Relaxed structures: Pnma CuSbS2(100) on Pnma Ba3GeO(010)

2 cells of CuSbS2(100) on 2 of Ba3GeO(010), with [010] along [100]; the film is strained by +4.2% and +0.6% in the plane and −0.6% along its normal. The learned potential PET-MAD placed the film on the substrate, for up to three pairs of terminations. DFT then relaxed up to 6 Å on each side of the interface, with the rest of the substrate held and the rest of the film rigid, and the same atoms of each slab alone.

The interface (60 Ba, 32 Cu, 20 Ge, 20 O, 64 S and 32 Sb atoms), relaxed in r2SCAN+rVV10:
228
Lattice="0 7.5859 0 -15.0149 0 0 0 0 64" pbc="T T F"
O -10.87 3.684 7.119
O -3.362 3.684 7.119
Ba -9.816 1.669 7.181
Ba -2.309 1.669 7.181
Ba -9.321 5.381 7.289
Ba -1.814 5.381 7.289
Ba -12.105 3.92 9.259
Ba -4.598 3.92 9.259
Ba -14.351 0.147 9.44
Ba -6.844 0.147 9.44
Ge -7.807 3.423 9.417
Ge -0.3 3.423 9.417
Ge -11.153 7.307 9.516
Ge -3.646 7.307 9.516
Ba -9.172 5.399 11.647
Ba -1.664 5.399 11.647
Ba -9.681 1.646 11.671
Ba -2.174 1.646 11.671
O -14.958 7.572 12.001
O -7.45 7.572 12.001
O -11.331 3.782 12.096
O -3.824 3.782 12.096
Ba -13.404 2.164 12.492
Ba -5.897 2.164 12.492
Ba -12.872 5.957 12.492
Ba -5.364 5.957 12.492
Ge -11.332 0.236 14.764
Ge -3.825 0.236 14.764
Ba -10.719 3.687 14.764
Ba -3.212 3.687 14.764
Ge -14.944 4.029 14.764
Ge -7.436 4.029 14.764
Ba -8.049 7.48 14.764
Ba -0.542 7.48 14.764
Ba -13.404 2.164 17.037
Ba -5.897 2.164 17.037
Ba -12.872 5.957 17.037
Ba -5.364 5.957 17.037
O -7.507 0 17.439
O 0 0 17.439
O -11.261 3.793 17.439
O -3.754 3.793 17.439
Ba -9.651 1.629 17.842
Ba -2.143 1.629 17.842
Ba -9.118 5.422 17.842
Ba -1.61 5.422 17.842
Ba -14.473 0.106 20.115
Ba -6.965 0.106 20.115
Ge -7.579 3.557 20.115
Ge -0.071 3.557 20.115
Ba -11.803 3.899 20.115
Ba -4.296 3.899 20.115
Ge -11.19 7.35 20.115
Ge -3.682 7.35 20.115
Ba -9.651 1.629 22.387
Ba -2.143 1.629 22.387
Ba -9.118 5.422 22.387
Ba -1.61 5.422 22.387
O -7.507 0 22.79
O 0 0 22.79
O -11.261 3.793 22.79
O -3.754 3.793 22.79
Ba -13.404 2.164 23.192
Ba -5.897 2.164 23.192
Ba -12.872 5.957 23.192
Ba -5.364 5.957 23.192
Ge -11.332 0.236 25.465
Ge -3.825 0.236 25.465
Ba -10.719 3.687 25.465
Ba -3.212 3.687 25.465
Ge -14.944 4.029 25.465
Ge -7.436 4.029 25.465
Ba -8.049 7.48 25.465
Ba -0.542 7.48 25.465
Ba -13.404 2.164 27.738
Ba -5.897 2.164 27.738
Ba -12.872 5.957 27.738
Ba -5.364 5.957 27.738
O -3.782 3.895 27.944
O -11.15 3.813 28.032
O -7.583 0.041 28.125
O -14.922 0.075 28.092
Ba -1.796 5.892 28.3
Ba -9.673 1.744 28.474
Ba -9.2 5.457 28.556
Ba -2.231 2.238 29.27
Ge -14.695 4.153 29.993
Ge -4.005 7.376 30.237
Ba -7.134 0.146 30.648
Ge -7.548 3.527 30.562
Ge -11.044 7.44 30.744
Ba -14.671 7.541 31.18
Ba -11.724 3.758 31.294
Ba -4.501 4.378 31.622
O -2.704 2.74 31.675
Ba -0.881 3.822 33.051
Sb -11.675 7.537 33.247
Ba -3.868 1.039 33.299
Ba -8.688 1.863 33.36
O -10.399 3.699 33.445
Ba -8.434 5.366 33.44
S -13.507 1.757 33.55
S -13.16 5.529 33.677
S -1.389 7.065 33.694
S -6.784 7.563 34.665
Cu -0.224 1.052 34.921
S -3.176 3.519 35.023
Sb -4.823 5.536 35.006
Sb -11.592 3.69 35.091
Cu -14.805 6.178 35.06
S -6.501 3.705 35.417
S -9.968 5.491 36.042
S -9.746 1.829 36.08
Cu -8.456 3.699 36.447
Cu -8.092 0.111 36.467
Sb -4.381 1.768 36.9
S -0.717 1.692 37.068
S -0.277 5.659 37.103
S -12.439 7.56 37.102
S -12.452 3.577 37.784
Sb -2.098 7.235 37.842
Cu -6.347 3.488 37.863
Sb -2.384 3.6 37.872
Cu -13.756 1.592 38.081
Cu -13.357 5.869 38.225
Sb -10.908 1.55 38.269
Cu -6.507 6.91 38.449
Sb -10.302 5.366 38.516
S -5.076 5.277 38.74
S -8.657 7.308 38.655
S -8.577 3.595 38.824
S -5.837 1.478 38.948
S -13.839 1.577 40.36
S -2.111 3.432 40.362
S -13.839 5.37 40.36
S -2.111 7.225 40.362
Sb -12.195 3.494 40.974
Sb -12.195 7.287 40.974
Cu -1.03 1.549 41.089
Cu -8.536 3.444 41.086
Cu -1.03 5.342 41.089
Cu -8.536 7.237 41.086
Sb -4.687 1.592 41.193
Sb -4.687 5.385 41.193
S -9.618 1.536 41.813
S -6.331 3.474 41.812
S -9.618 5.329 41.813
S -6.331 7.267 41.812
S -0.929 1.563 43.366
S -12.659 3.494 43.362
S -0.929 5.356 43.366
S -12.659 7.287 43.362
Sb -2.574 3.434 43.98
Sb -2.574 7.227 43.98
Cu -13.741 1.586 44.088
Cu -6.24 3.488 44.088
Cu -13.741 5.379 44.088
Cu -6.24 7.281 44.088
Sb -10.087 1.545 44.201
Sb -10.087 5.338 44.201
S -5.155 1.603 44.813
S -8.44 3.461 44.814
S -5.155 5.396 44.813
S -8.44 7.254 44.814
S -13.839 1.577 46.367
S -2.111 3.432 46.368
S -13.839 5.37 46.367
S -2.111 7.225 46.368
Sb -12.195 3.494 46.98
Sb -12.195 7.287 46.98
Cu -1.03 1.549 47.095
Cu -8.536 3.444 47.092
Cu -1.03 5.342 47.095
Cu -8.536 7.237 47.092
Sb -4.687 1.592 47.2
Sb -4.687 5.385 47.2
S -9.618 1.536 47.819
S -6.331 3.474 47.818
S -9.618 5.329 47.819
S -6.331 7.267 47.818
S -0.929 1.563 49.372
S -12.659 3.494 49.368
S -0.929 5.356 49.372
S -12.659 7.287 49.368
Sb -2.574 3.434 49.986
Sb -2.574 7.227 49.986
Cu -13.741 1.586 50.094
Cu -6.24 3.488 50.094
Cu -13.741 5.379 50.094
Cu -6.24 7.281 50.094
Sb -10.087 1.545 50.207
Sb -10.087 5.338 50.207
S -5.155 1.603 50.819
S -8.44 3.461 50.82
S -5.155 5.396 50.819
S -8.44 7.254 50.82
S -13.9 1.498 52.357
S -2.138 3.401 52.377
S -13.9 5.291 52.357
S -2.138 7.194 52.377
Cu -1.048 1.5 53.09
Sb -12.301 3.343 53.131
Cu -8.521 3.55 53.092
Cu -1.048 5.293 53.09
Sb -12.301 7.136 53.131
Cu -8.521 7.343 53.092
Sb -4.668 1.665 53.209
Sb -4.668 5.458 53.209
S -6.308 3.573 53.736
S -6.308 7.366 53.736
S -9.536 1.653 53.903
S -9.536 5.446 53.903
S -1.456 1.05 55.35
S -1.456 4.843 55.35
Cu -14.277 1.364 55.352
S -13.038 3.252 55.426
Cu -14.277 5.157 55.352
S -13.038 7.045 55.426
Cu -5.91 0.051 55.981
Cu -5.91 3.844 55.981
Sb -9.62 1.798 56.332
Sb -9.62 5.591 56.332
S -4.805 1.961 56.691
S -4.805 5.754 56.691
Sb -2.533 2.663 56.862
S -8.028 3.728 56.895
Sb -2.533 6.456 56.862
S -8.028 7.521 56.895

The strained slab of Pnma CuSbS2(100) alone (32 Cu, 64 S and 32 Sb atoms), relaxed in r2SCAN+rVV10:
128
Lattice="0 7.5859 0 -15.0149 0 0 0 0 35.84" pbc="T T F"
S -2.383 7.544 6.461
S -14.03 1.533 6.667
S -14.206 5.401 6.745
Sb -5.155 4.877 6.784
S -2.935 3.959 7.145
Sb -12.574 3.523 7.325
Sb -12.49 7.204 7.316
Cu -1.412 5.7 7.502
Cu -0.96 1.105 7.728
Sb -3.89 1.193 7.923
Cu -8.442 3.397 8.13
S -9.484 1.406 8.229
S -6.247 3.191 8.159
S -9.466 5.37 8.209
S -5.863 7 8.157
Cu -8.059 7.188 8.234
S -12.764 3.482 9.743
S -12.735 7.245 9.74
S -1.018 5.422 9.779
S -0.939 1.596 9.885
Sb -2.679 3.502 10.407
Cu -6.275 7.165 10.433
Sb -2.614 7.283 10.445
Cu -13.744 1.562 10.53
Cu -6.242 3.442 10.456
Sb -10.081 5.307 10.546
Cu -13.847 5.373 10.515
Sb -10.067 1.505 10.562
S -5.116 5.314 11.215
S -5.212 1.512 11.25
S -8.436 3.428 11.257
S -8.437 7.199 11.262
S -13.864 1.557 12.799
S -2.136 3.412 12.801
S -13.864 5.35 12.799
S -2.136 7.205 12.801
Sb -12.221 3.474 13.413
Sb -12.221 7.267 13.413
Cu -1.055 1.528 13.528
Cu -8.561 3.424 13.525
Cu -1.055 5.321 13.528
Cu -8.561 7.217 13.525
Sb -4.712 1.571 13.632
Sb -4.712 5.364 13.632
S -9.643 1.515 14.252
S -6.356 3.453 14.251
S -9.643 5.308 14.252
S -6.356 7.246 14.251
S -0.954 1.543 15.805
S -12.684 3.473 15.801
S -0.954 5.336 15.805
S -12.684 7.266 15.801
Sb -2.599 3.413 16.419
Sb -2.599 7.206 16.419
Cu -13.766 1.565 16.527
Cu -6.265 3.468 16.527
Cu -13.766 5.358 16.527
Cu -6.265 7.261 16.527
Sb -10.112 1.524 16.64
Sb -10.112 5.317 16.64
S -5.181 1.582 17.252
S -8.465 3.441 17.253
S -5.181 5.375 17.252
S -8.465 7.234 17.253
S -13.864 1.557 18.805
S -2.136 3.412 18.807
S -13.864 5.35 18.805
S -2.136 7.205 18.807
Sb -12.221 3.474 19.419
Sb -12.221 7.267 19.419
Cu -1.055 1.528 19.534
Cu -8.561 3.424 19.531
Cu -1.055 5.321 19.534
Cu -8.561 7.217 19.531
Sb -4.712 1.571 19.639
Sb -4.712 5.364 19.639
S -9.643 1.515 20.258
S -6.356 3.453 20.257
S -9.643 5.308 20.258
S -6.356 7.246 20.257
S -0.954 1.543 21.811
S -12.684 3.473 21.807
S -0.954 5.336 21.811
S -12.684 7.266 21.807
Sb -2.599 3.413 22.425
Sb -2.599 7.206 22.425
Cu -13.766 1.565 22.533
Cu -6.265 3.468 22.534
Cu -13.766 5.358 22.533
Cu -6.265 7.261 22.534
Sb -10.112 1.524 22.646
Sb -10.112 5.317 22.646
S -5.181 1.582 23.258
S -8.465 3.441 23.259
S -5.181 5.375 23.258
S -8.465 7.234 23.259
S -13.925 1.478 24.796
S -2.163 3.38 24.816
S -13.925 5.271 24.796
S -2.163 7.173 24.816
Cu -1.074 1.48 25.529
Cu -8.546 3.53 25.531
Cu -1.074 5.273 25.529
Cu -8.546 7.323 25.531
Sb -4.693 1.645 25.648
Sb -12.326 3.322 25.57
Sb -4.693 5.438 25.648
Sb -12.326 7.115 25.57
S -6.333 3.553 26.175
S -6.333 7.346 26.175
S -9.562 1.633 26.342
S -9.562 5.426 26.342
S -1.481 1.03 27.789
Cu -14.302 1.343 27.791
S -1.481 4.823 27.789
Cu -14.302 5.136 27.791
S -13.063 3.231 27.865
S -13.063 7.024 27.865
Cu -5.935 0.03 28.42
Cu -5.935 3.823 28.42
Sb -9.646 1.778 28.771
Sb -9.646 5.571 28.771
S -4.83 1.941 29.13
S -4.83 5.734 29.13
Sb -2.558 2.642 29.301
S -8.054 3.707 29.334
Sb -2.558 6.435 29.301
S -8.054 7.5 29.334
